Relaxed surfaces of SbTeBr (Pnma)

Miller indices refer to the conventional cell with roughly a = 8.9 Å, b = 4.2 Å, c = 10.7 Å. A slab's termination, or an adsorbate's site, needn't be the most stable one. Unless it was free, the lattice is the bulk crystal's, which may come from another functional.

A (102) slab (12 Br, 12 Sb and 12 Te atoms), relaxed in r2SCAN+D4 with the first 21 atoms held:
36
Lattice="4.1725 0 0 0 20.1526 0 0 0 31.6166" pbc="T T F"
Br 1.043 2.189 11.887
Br 3.129 11.239 12.243
Sb 3.129 0.127 12.631
Sb 3.129 5.053 12.79
Te 3.129 7.843 13.37
Te 1.043 18.545 13.812
Br 3.129 15.11 13.896
Br 1.043 5.043 14.982
Te 3.129 1.608 15.065
Te 1.043 12.31 15.507
Sb 1.043 15.1 16.088
Sb 1.043 20.026 16.247
Br 1.043 8.914 16.635
Br 3.129 17.964 16.99
Sb 3.129 6.852 17.378
Sb 3.129 11.778 17.537
Te 3.129 14.567 18.118
Br 3.129 1.682 18.643
Te 1.043 5.117 18.56
Br 1.043 11.767 19.729
Te 3.129 8.332 19.813
Br 1.043 15.721 7.261
Sb 3.129 13.773 7.925
Te 1.043 11.904 9.036
Br 3.129 8.336 9.211
Te 3.129 15.084 10.414
Te 1.043 5.586 10.77
Sb 1.043 8.388 11.288
Sb 1.043 13.269 11.511
Te 1.043 18.979 20.272
Sb 1.043 1.598 20.835
Sb 1.043 6.566 20.964
Br 3.129 4.512 21.769
Sb 3.129 18.489 22.391
Te 3.129 1.113 22.882
Br 1.043 18.459 24.436
